Relaxed structures from a DFT study of the Σ3 (771)/(113)[1-10] asymmetric tilt grain boundary in diamond-cubic Si

They can include metastable forms and reference structures, such as a clean host or a free molecule. Learned potentials proposed many of the starting structures, and made any amorphous part.

One form of the boundary (Si248), relaxed in r2SCAN:
248
Lattice="7.6993 0 0.0003 -1.9248 19.1518 0.0059 1.9217 2.5912 34.0027" pbc="T T T"
Si 0 8.912 0.076
Si 3.85 8.913 0.082
Si 1.925 4.85 0.529
Si 5.774 4.848 0.525
Si 0.001 3.492 0.691
Si 3.849 3.491 0.694
Si -0.001 18.574 1.03
Si 3.85 18.577 1.032
Si 1.926 17.208 1.088
Si 5.774 17.206 1.092
Si 0.001 13.112 1.514
Si 3.85 13.111 1.512
Si 1.925 11.781 1.678
Si 5.775 11.784 1.685
Si -0.002 7.78 2.137
Si 3.85 7.779 2.141
Si 1.924 6.437 2.278
Si 5.775 6.433 2.274
Si 1.923 0.974 2.832
Si 5.775 0.978 2.835
Si 0.001 2.346 2.751
Si 3.847 2.345 2.754
Si 1.926 15.928 3.053
Si 5.775 15.927 3.059
Si 0.002 14.625 3.293
Si 3.849 14.624 3.292
Si 1.924 10.677 3.762
Si 5.774 10.683 3.775
Si -0.003 9.333 3.915
Si 3.851 9.333 3.917
Si 1.922 5.329 4.344
Si 5.773 5.315 4.334
Si 0.001 3.975 4.483
Si 3.844 3.978 4.481
Si 1.925 17.423 4.81
Si 5.773 17.415 4.825
Si -0.003 18.999 4.898
Si 3.851 19 4.899
Si 0.001 13.58 5.41
Si 3.847 13.58 5.409
Si 1.924 12.226 5.543
Si 5.774 12.238 5.559
Si -0.014 8.218 5.99
Si 3.86 8.218 5.992
Si 1.923 6.876 6.141
Si 5.773 6.852 6.128
Si 3.847 0.728 6.232
Si 7.699 0.719 6.247
Si 3.845 3 6.62
Si 7.698 2.994 6.624
Si 1.924 16.47 6.954
Si 5.774 16.457 6.973
Si 0.008 15.142 7.191
Si 3.84 15.143 7.191
Si 1.923 11.084 7.602
Si 5.773 11.176 7.663
Si -0.023 9.772 7.775
Si 3.869 9.774 7.776
Si 1.923 3.467 7.864
Si 5.771 3.46 7.862
Si 1.922 18.522 8.14
Si 1.923 5.771 8.245
Si 5.773 5.762 8.239
Si 5.773 18.511 8.162
Si 0.05 14.071 9.289
Si 3.795 14.07 9.288
Si 1.922 12.632 9.367
Si 0.007 19.009 9.403
Si 3.839 19.005 9.402
Si -0.005 6.313 9.468
Si 3.852 6.317 9.467
Si 5.772 12.76 9.468
Si 1.925 2.188 9.842
Si 5.77 2.183 9.84
Si -0.009 8.624 9.856
Si 3.856 8.627 9.856
Si 3.849 2.773 11.07
Si 7.695 2.763 11.064
Si 1.923 9.179 11.071
Si 5.774 9.199 11.094
Si 0.686 15.496 11.095
Si 3.158 15.493 11.095
Si 0.052 17.777 11.413
Si 3.794 17.774 11.411
Si 3.85 5.099 11.483
Si 7.695 5.091 11.483
Si 1.923 11.49 11.46
Si 5.774 11.521 11.496
Si 5.771 18.321 12.618
Si 1.922 5.665 12.709
Si 5.775 5.674 12.715
Si 0.015 12.063 12.712
Si 3.832 12.061 12.712
Si 1.924 18.446 12.688
Si 7.695 1.524 13.066
Si 3.85 1.606 13.117
Si 1.922 7.991 13.102
Si 5.774 7.999 13.13
Si 0.066 14.38 13.102
Si 3.78 14.377 13.101
Si 5.772 14.965 14.246
Si 1.904 2.151 14.322
Si 5.791 2.157 14.328
Si 3.833 8.563 14.345
Si 7.713 8.568 14.347
Si 1.924 14.931 14.425
Si 1.913 4.477 14.745
Si 1.925 17.268 14.741
Si 5.772 17.264 14.721
Si 5.784 4.485 14.752
Si 0.006 10.89 14.754
Si 3.841 10.885 14.752
Si 3.844 5.051 15.976
Si 7.703 5.071 15.988
Si 1.925 11.459 15.996
Si 5.771 11.471 15.965
Si -0.005 17.844 15.961
Si 3.852 17.849 15.964
Si 5.771 13.799 16.326
Si 3.825 7.38 16.383
Si 7.722 7.393 16.39
Si 1.927 13.773 16.449
Si -0.006 20.161 16.382
Si 3.853 20.166 16.389
Si 3.844 1.588 17.613
Si 7.703 1.593 17.62
Si 5.771 7.981 17.553
Si -0.024 14.361 17.612
Si 3.872 14.374 17.618
Si 1.927 7.955 17.676
Si 3.845 3.905 18.038
Si 7.702 3.91 18.041
Si 1.926 10.283 18.036
Si 5.772 10.295 18.006
Si -0.005 16.682 18.014
Si 3.854 16.702 18.025
Si 3.857 10.869 19.25
Si 7.691 10.864 19.248
Si 1.914 17.269 19.25
Si 1.925 4.49 19.281
Si 5.772 4.486 19.261
Si 5.785 17.277 19.257
Si 5.773 6.823 19.577
Si -0.015 13.185 19.655
Si 3.865 13.19 19.657
Si 1.906 19.597 19.674
Si 5.793 19.603 19.68
Si 1.925 6.788 19.755
Si 3.917 7.376 20.901
Si 7.631 7.374 20.899
Si 1.924 13.755 20.872
Si 5.775 13.762 20.9
Si 3.848 20.147 20.885
Si 0.002 20.229 20.935
Si 5.773 3.307 21.314
Si 3.866 9.693 21.29
Si 7.682 9.69 21.289
Si 1.923 16.08 21.287
Si 5.776 16.088 21.293
Si 1.926 3.433 21.384
Si 1.924 10.233 22.506
Si 5.774 10.264 22.542
Si 0.002 16.662 22.519
Si 3.847 16.655 22.519
Si 3.903 3.98 22.591
Si 7.646 3.977 22.589
Si 4.54 6.26 22.907
Si 7.012 6.258 22.907
Si 1.924 12.555 22.908
Si 5.775 12.575 22.931
Si 0.002 18.991 22.938
Si 3.848 18.981 22.932
Si 3.842 13.127 24.146
Si 7.706 13.13 24.146
Si 1.927 19.57 24.162
Si 5.773 19.566 24.16
Si 1.925 8.994 24.534
Si 3.845 15.436 24.535
Si 7.702 15.44 24.534
Si 3.858 2.748 24.6
Si 7.691 2.745 24.599
Si 5.775 9.121 24.634
Si 3.903 7.683 24.714
Si 7.648 7.683 24.713
Si 1.924 3.243 25.84
Si 1.925 15.992 25.763
Si 5.774 15.983 25.757
Si 5.775 3.231 25.862
Si 1.927 18.293 26.14
Si 5.775 18.286 26.138
Si 3.829 11.98 26.226
Si 7.72 11.982 26.227
Si 1.924 10.578 26.339
Si 5.775 10.669 26.4
Si 3.858 6.611 26.811
Si 7.69 6.611 26.811
Si 1.924 5.297 27.029
Si 5.774 5.283 27.048
Si 0 18.759 27.378
Si 3.852 18.754 27.381
Si -0.002 21.035 27.755
Si 3.85 21.026 27.77
Si 1.925 14.902 27.874
Si 5.774 14.878 27.861
Si 3.837 13.536 28.01
Si 7.711 13.536 28.011
Si 1.924 9.515 28.443
Si 5.774 9.528 28.459
Si 3.851 8.174 28.593
Si 7.696 8.174 28.592
Si 3.847 2.753 29.103
Si 7.7 2.755 29.104
Si 1.924 4.339 29.177
Si 5.773 4.33 29.191
Si 3.853 17.775 29.521
Si 7.696 17.779 29.519
Si 1.924 16.439 29.668
Si 5.775 16.424 29.657
Si 3.846 12.42 30.084
Si 7.7 12.42 30.087
Si 1.924 11.071 30.227
Si 5.773 11.076 30.24
Si 3.848 7.129 30.71
Si 7.696 7.128 30.709
Si 1.923 5.827 30.943
Si 5.772 5.825 30.949
Si 3.851 19.409 31.248
Si 1.922 20.776 31.167
Si 5.775 20.779 31.17
Si 7.696 19.407 31.251
Si 1.923 15.32 31.728
Si 5.773 15.317 31.724
Si 3.847 13.974 31.861
Si 7.699 13.974 31.865
Si 1.922 9.97 32.316
Si 5.773 9.972 32.324
Si 3.848 8.643 32.49
Si 7.697 8.642 32.488
Si 1.923 4.548 32.91
Si 5.772 4.546 32.914
Si 3.847 3.177 32.97
Si 7.698 3.179 32.972
Si 3.849 18.263 33.308
Si 7.697 18.261 33.311
Si 1.923 16.906 33.476
Si 5.773 16.904 33.473
Si 3.848 12.84 33.92
Si 7.698 12.842 33.926

One form of the boundary (Si248), relaxed in r2SCAN:
248
Lattice="7.6993 0 -0.0005 1.9248 19.1518 0.004 2.4041 2.6153 34.0641" pbc="T T T"
Si 3.846 8.924 0.089
Si 7.716 8.897 0.072
Si 1.933 4.849 0.517
Si 5.774 4.863 0.532
Si 3.85 3.49 0.675
Si 7.69 3.506 0.691
Si 7.695 18.561 0.967
Si 1.919 17.198 1.092
Si 5.755 17.21 1.112
Si 3.839 18.583 1.072
Si 3.844 13.086 1.505
Si 7.669 13.134 1.537
Si 1.907 11.795 1.696
Si 5.78 11.765 1.676
Si 7.766 7.775 2.146
Si 3.906 7.782 2.151
Si 1.994 6.418 2.287
Si 5.839 6.437 2.294
Si 5.745 0.968 2.738
Si 3.835 2.337 2.735
Si 7.677 2.358 2.75
Si 1.874 0.991 2.863
Si 1.863 15.908 3.056
Si 5.642 15.987 3.116
Si 3.798 14.596 3.277
Si 7.611 14.667 3.313
Si 1.995 10.694 3.786
Si 5.847 10.681 3.773
Si 3.922 9.34 3.928
Si 7.781 9.333 3.927
Si 2.046 5.285 4.35
Si 5.891 5.32 4.362
Si 3.991 3.939 4.48
Si 7.81 3.952 4.514
Si 7.409 18.688 4.556
Si 9.409 17.41 4.79
Si 5.442 17.514 4.873
Si 3.454 18.947 4.853
Si 3.93 13.599 5.421
Si 7.773 13.598 5.416
Si 5.858 12.24 5.554
Si 2.008 12.254 5.571
Si 3.963 8.222 6.002
Si 7.843 8.214 6.002
Si 2.065 6.841 6.138
Si 5.905 6.878 6.159
Si 5.304 0.762 6.474
Si 7.791 0.819 6.57
Si 4.262 2.874 6.566
Si 8.012 3.082 6.707
Si 5.869 16.523 6.963
Si 9.702 16.509 6.973
Si 3.95 15.186 7.203
Si 7.782 15.171 7.191
Si 5.907 11.096 7.614
Si 2.056 11.188 7.676
Si 2.32 3.405 7.843
Si 3.967 9.783 7.788
Si 7.858 9.778 7.787
Si 6.063 3.556 7.914
Si 6.206 18.538 8.143
Si 2.208 5.726 8.235
Si 6.002 5.838 8.296
Si 9.935 18.472 8.317
Si 4.048 14.105 9.305
Si 7.79 14.089 9.29
Si 5.921 12.65 9.381
Si 4.241 19.028 9.398
Si 7.973 6.307 9.473
Si 4.073 6.361 9.504
Si 2.076 12.783 9.478
Si 8.009 18.969 9.56
Si 2.197 2.194 9.86
Si 6.033 2.191 9.866
Si 7.929 8.624 9.867
Si 4.048 8.664 9.883
Si 4.11 2.783 11.099
Si 7.958 2.772 11.082
Si 2.132 9.236 11.105
Si 5.996 9.182 11.098
Si 4.755 15.508 11.123
Si 7.224 15.494 11.131
Si 4.209 17.805 11.431
Si 4.085 5.113 11.503
Si 7.941 5.101 11.499
Si 5.983 11.501 11.477
Si 2.124 11.552 11.514
Si 7.917 17.75 11.535
Si 2.16 5.688 12.728
Si 6.012 5.68 12.73
Si 4.077 12.074 12.733
Si 7.891 12.075 12.741
Si 9.919 18.326 12.663
Si 6.038 18.452 12.765
Si 7.953 1.534 13.091
Si 2.15 8.019 13.124
Si 6.002 8.003 13.147
Si 4.146 14.391 13.133
Si 7.858 14.386 13.136
Si 4.106 1.619 13.15
Si 9.856 14.971 14.284
Si 2.155 2.164 14.35
Si 6.047 2.167 14.357
Si 4.068 8.579 14.368
Si 7.937 8.578 14.37
Si 6.005 14.945 14.458
Si 2.151 4.494 14.761
Si 6.02 4.496 14.77
Si 4.08 10.901 14.779
Si 7.924 10.897 14.78
Si 6.02 17.275 14.805
Si 9.892 17.269 14.767
Si 4.077 5.064 15.997
Si 7.94 5.087 15.997
Si 6.007 11.477 16.015
Si 9.854 11.473 16.005
Si 4.096 17.851 16.022
Si 7.96 17.856 16.002
Si 4.065 7.393 16.407
Si 7.959 7.406 16.414
Si 9.859 13.803 16.367
Si 4.084 20.173 16.413
Si 7.944 20.175 16.42
Si 6.015 13.786 16.48
Si 4.081 1.6 17.644
Si 6.011 7.988 17.584
Si 4.067 14.369 17.65
Si 7.942 1.602 17.651
Si 2.167 7.971 17.697
Si 7.961 14.382 17.657
Si 7.93 3.924 18.042
Si 6.019 10.297 18.048
Si 4.066 3.918 18.061
Si 2.172 10.301 18.058
Si 4.086 16.687 18.066
Si 7.949 16.71 18.066
Si 2.134 4.505 19.297
Si 6.006 4.499 19.259
Si 4.102 10.877 19.284
Si 7.946 10.874 19.285
Si 6.006 17.278 19.294
Si 9.874 17.28 19.303
Si 6.021 6.83 19.606
Si 4.089 13.196 19.694
Si 7.958 13.196 19.696
Si 5.979 19.607 19.706
Si 9.87 19.61 19.714
Si 2.17 6.804 19.78
Si 4.168 7.388 20.928
Si 7.88 7.384 20.931
Si 6.024 13.772 20.917
Si 9.876 13.755 20.94
Si 7.92 20.155 20.913
Si 4.073 20.241 20.973
Si 5.988 3.322 21.299
Si 4.135 9.699 21.323
Si 7.949 9.7 21.331
Si 6.014 16.094 21.334
Si 9.866 16.086 21.335
Si 2.107 3.448 21.401
Si 4.109 4.024 22.529
Si 9.901 10.222 22.55
Si 7.817 3.97 22.633
Si 6.043 10.273 22.587
Si 4.085 16.673 22.564
Si 7.941 16.661 22.561
Si 4.802 6.28 22.933
Si 7.271 6.267 22.941
Si 9.894 12.538 22.959
Si 6.029 12.592 22.965
Si 4.068 19.003 22.982
Si 7.916 18.992 22.965
Si 7.978 13.111 24.18
Si 4.097 13.15 24.197
Si 5.993 19.583 24.198
Si 9.829 19.581 24.204
Si 4.016 2.806 24.504
Si 9.95 8.991 24.586
Si 7.953 15.414 24.559
Si 4.053 15.468 24.591
Si 7.785 2.746 24.666
Si 6.105 9.125 24.683
Si 4.236 7.685 24.774
Si 7.978 7.67 24.759
Si 2.091 3.302 25.747
Si 6.023 15.936 25.768
Si 9.818 16.049 25.829
Si 5.82 3.236 25.921
Si 5.963 18.218 26.149
Si 9.706 18.369 26.221
Si 4.168 11.997 26.276
Si 8.059 11.991 26.276
Si 9.97 10.586 26.388
Si 6.119 10.678 26.45
Si 4.243 6.604 26.873
Si 8.076 6.589 26.861
Si 2.324 5.266 27.09
Si 6.157 5.252 27.101
Si 4.014 18.692 27.357
Si 7.764 18.9 27.498
Si 4.235 20.956 27.493
Si 6.722 21.013 27.589
Si 6.121 14.896 27.905
Si 9.961 14.934 27.926
Si 4.183 13.56 28.062
Si 8.063 13.552 28.061
Si 6.168 9.535 28.509
Si 10.018 9.52 28.493
Si 4.252 8.177 28.648
Si 8.096 8.176 28.643
Si 8.572 2.827 29.21
Si 6.584 4.26 29.191
Si 2.617 4.364 29.274
Si 4.617 3.086 29.508
Si 4.216 17.822 29.55
Si 8.035 17.836 29.584
Si 6.135 16.454 29.701
Si 9.98 16.489 29.713
Si 4.245 12.441 30.137
Si 8.104 12.435 30.136
Si 6.179 11.093 30.29
Si 10.031 11.081 30.278
Si 4.414 7.107 30.751
Si 8.228 7.178 30.787
Si 6.384 5.787 30.947
Si 10.163 5.867 31.008
Si 10.152 20.784 31.201
Si 4.349 19.417 31.314
Si 8.191 19.437 31.329
Si 6.281 20.806 31.325
Si 6.187 15.337 31.769
Si 10.032 15.356 31.777
Si 4.26 13.999 31.918
Si 8.12 13.992 31.913
Si 6.246 10.009 32.387
Si 10.118 9.979 32.368
Si 4.357 8.64 32.527
Si 8.182 8.688 32.559
Si 8.187 3.192 32.991
Si 6.271 4.564 32.952
Si 10.107 4.576 32.972
Si 4.331 3.213 33.097
Si 4.335 18.269 33.373
Si 8.176 18.284 33.388
Si 6.252 16.911 33.532
Si 10.093 16.925 33.546
Si 4.31 12.877 33.992
Si 8.18 12.85 33.975

One form of the boundary (Si234), relaxed in r2SCAN:
234
Lattice="7.6993 0 0.0003 -1.9248 19.1518 0.0043 1.9238 6.1172 32.3183" pbc="T T T"
Si 4.802 17.137 0.125
Si 2.899 15.743 0.235
Si 0.972 17.093 0.166
Si -0.976 15.778 0.258
Si 0.937 11.72 0.688
Si 4.838 11.694 0.715
Si -0.957 10.351 0.865
Si 2.882 10.378 0.874
Si 0.962 6.314 1.353
Si 4.813 6.265 1.388
Si 6.769 4.919 1.53
Si 2.856 4.924 1.556
Si 0.966 0.82 1.912
Si 4.807 0.918 1.873
Si 1.006 18.656 1.947
Si 4.767 18.667 1.934
Si 2.894 14.424 2.172
Si -0.969 14.695 2.333
Si 4.869 13.24 2.48
Si 0.907 13.251 2.469
Si 6.738 9.248 2.954
Si 2.886 9.277 2.97
Si 0.968 7.901 3.109
Si 4.806 7.893 3.107
Si 2.829 3.734 3.6
Si 6.793 3.743 3.591
Si 4.812 2.481 3.672
Si 0.96 2.227 3.814
Si 2.89 15.886 3.905
Si 1.153 17.459 3.95
Si 4.622 17.464 3.939
Si -0.964 16.309 4.103
Si 0.934 12.215 4.598
Si 4.841 12.212 4.605
Si 6.737 10.817 4.725
Si 2.887 10.875 4.746
Si 4.8 6.73 5.158
Si 0.975 6.751 5.165
Si 2.874 5.361 5.313
Si 6.75 5.382 5.312
Si 2.89 18.39 5.371
Si 4.813 1.488 5.805
Si -0.964 20.091 5.963
Si 2.889 15.053 6.122
Si -0.963 15.299 6.182
Si 0.911 13.827 6.372
Si 4.864 13.826 6.373
Si 6.734 9.643 6.763
Si 2.89 9.744 6.818
Si 0.983 8.332 6.931
Si 4.791 8.316 6.925
Si 2.851 1.896 7.027
Si 6.774 1.903 7.027
Si -0.962 17.541 7.15
Si 2.889 17.098 7.314
Si 2.852 4.228 7.391
Si 6.772 4.238 7.387
Si 0.899 12.663 8.432
Si 4.877 12.665 8.43
Si 6.736 11.205 8.521
Si 0.947 17.641 8.535
Si 4.83 17.646 8.535
Si 4.811 4.79 8.591
Si 0.964 4.851 8.631
Si 2.889 11.351 8.606
Si 4.806 7.129 8.984
Si 0.968 7.171 9.003
Si 1.003 19.928 9.078
Si 4.773 19.933 9.077
Si 6.729 7.721 10.216
Si 2.894 7.751 10.222
Si 5.505 14.068 10.247
Si 0.275 14.061 10.259
Si -0.961 20.493 10.253
Si 2.888 20.519 10.313
Si 0.886 16.354 10.527
Si 4.892 16.358 10.524
Si 6.733 10.043 10.608
Si 2.891 10.085 10.63
Si 0.963 3.665 10.659
Si 4.812 3.685 10.668
Si 2.889 16.893 11.726
Si 6.737 17.019 11.838
Si 6.741 4.248 11.882
Si 2.884 4.26 11.879
Si 0.948 10.615 11.864
Si 4.826 10.625 11.862
Si 4.875 12.946 12.243
Si 2.884 6.584 12.272
Si 6.74 6.569 12.271
Si 0.891 12.935 12.266
Si 2.888 19.234 12.263
Si -0.962 19.326 12.292
Si 2.894 13.526 13.402
Si 0.96 7.149 13.502
Si 4.815 7.141 13.497
Si 0.978 19.875 13.5
Si 4.797 19.868 13.504
Si 6.721 13.491 13.579
Si 2.888 15.834 13.846
Si 6.726 3.05 13.908
Si 2.898 3.057 13.904
Si 0.958 9.463 13.926
Si 4.817 9.457 13.912
Si 6.735 15.83 13.887
Si 0.963 3.63 15.128
Si 4.812 3.646 15.138
Si 2.895 10.034 15.145
Si 0.968 16.419 15.101
Si 4.806 16.407 15.111
Si 6.729 10.028 15.164
Si 0.962 5.961 15.534
Si 4.813 5.97 15.539
Si 2.91 12.361 15.487
Si 6.714 12.338 15.606
Si 0.961 18.732 15.551
Si 4.813 18.724 15.556
Si 0.985 12.938 16.711
Si 6.738 6.544 16.766
Si 2.887 6.553 16.76
Si 4.789 12.916 16.83
Si 2.886 19.306 16.778
Si 6.737 19.315 16.783
Si 2.894 8.87 17.206
Si 6.732 8.858 17.215
Si 0.97 15.248 17.153
Si 4.805 15.243 17.172
Si 2.887 21.63 17.179
Si 6.736 21.646 17.189
Si 0.964 9.446 18.429
Si 2.883 15.82 18.404
Si 6.741 15.814 18.391
Si 0.973 22.227 18.409
Si 4.801 22.22 18.413
Si 4.811 9.442 18.471
Si 0.979 11.786 18.738
Si 2.902 5.408 18.812
Si 6.722 5.401 18.817
Si 2.885 18.135 18.82
Si 6.739 18.127 18.815
Si 4.805 11.75 18.914
Si 8.662 5.951 20.025
Si 0.959 18.707 20.045
Si 4.815 18.692 20.045
Si 4.811 6.043 20.054
Si 2.824 12.33 20.074
Si 6.808 12.341 20.051
Si 0.958 21.028 20.435
Si 4.816 21.016 20.438
Si 0.962 8.257 20.479
Si 2.873 14.651 20.455
Si 6.752 14.662 20.453
Si 4.81 8.383 20.591
Si 2.887 21.591 21.649
Si 0.967 15.234 21.709
Si 4.809 15.191 21.687
Si 6.736 21.611 21.658
Si 2.808 8.918 21.793
Si 6.813 8.922 21.79
Si 4.812 4.757 22.004
Si 8.66 4.783 22.064
Si 2.194 11.208 22.069
Si 7.425 11.215 22.058
Si 4.805 17.525 22.095
Si 0.97 17.556 22.101
Si 2.926 5.343 23.239
Si 6.696 5.349 23.239
Si 2.893 18.147 23.333
Si 6.732 18.105 23.314
Si 4.81 13.925 23.711
Si 6.735 20.426 23.686
Si 2.889 20.486 23.726
Si 2.87 7.63 23.781
Si 6.752 7.635 23.782
Si 0.963 14.072 23.796
Si 2.822 12.611 23.886
Si 6.8 12.613 23.884
Si 0.927 21.039 24.93
Si 4.848 21.048 24.926
Si 4.81 8.178 25.003
Si 8.661 7.736 25.167
Si 0.925 23.373 25.29
Si 4.849 23.38 25.29
Si 6.716 16.945 25.386
Si 2.909 16.96 25.391
Si 4.81 15.532 25.499
Si 0.965 15.633 25.553
Si 6.789 11.449 25.945
Si 2.835 11.45 25.944
Si 8.663 9.977 26.135
Si 4.811 10.223 26.194
Si 8.663 5.185 26.354
Si 2.886 23.789 26.512
Si 4.81 6.887 26.946
Si 0.95 19.894 27.005
Si 4.825 19.915 27.004
Si 2.9 18.546 27.159
Si 6.724 18.525 27.152
Si 4.812 14.402 27.571
Si 0.963 14.459 27.592
Si 2.859 13.064 27.712
Si 6.766 13.062 27.718
Si 8.663 8.967 28.213
Si 3.077 7.812 28.377
Si 6.546 7.818 28.367
Si 4.809 9.39 28.412
Si 6.74 23.049 28.503
Si 2.887 22.795 28.644
Si 0.907 21.533 28.726
Si 4.87 21.542 28.716
Si 2.893 17.383 29.21
Si 6.731 17.376 29.208
Si 4.813 16 29.347
Si 0.961 16.028 29.363
Si 2.83 12.036 29.837
Si 6.793 12.025 29.848
Si 8.668 10.582 29.984
Si 4.806 10.853 30.145
Si 2.932 6.609 30.383
Si 6.693 6.62 30.37
Si 2.892 24.359 30.444
Si 6.734 24.457 30.404
Si 0.931 20.357 30.787
Si 4.844 20.352 30.761
Si 2.887 19.012 30.929
Si 6.738 18.962 30.964
Si 4.817 14.898 31.443
Si 8.656 14.925 31.452
Si 2.861 13.582 31.602
Si 6.763 13.556 31.628
Si 4.8 9.534 32.082
Si 8.675 9.498 32.059
Si 2.898 8.139 32.191
Si 6.728 8.183 32.151
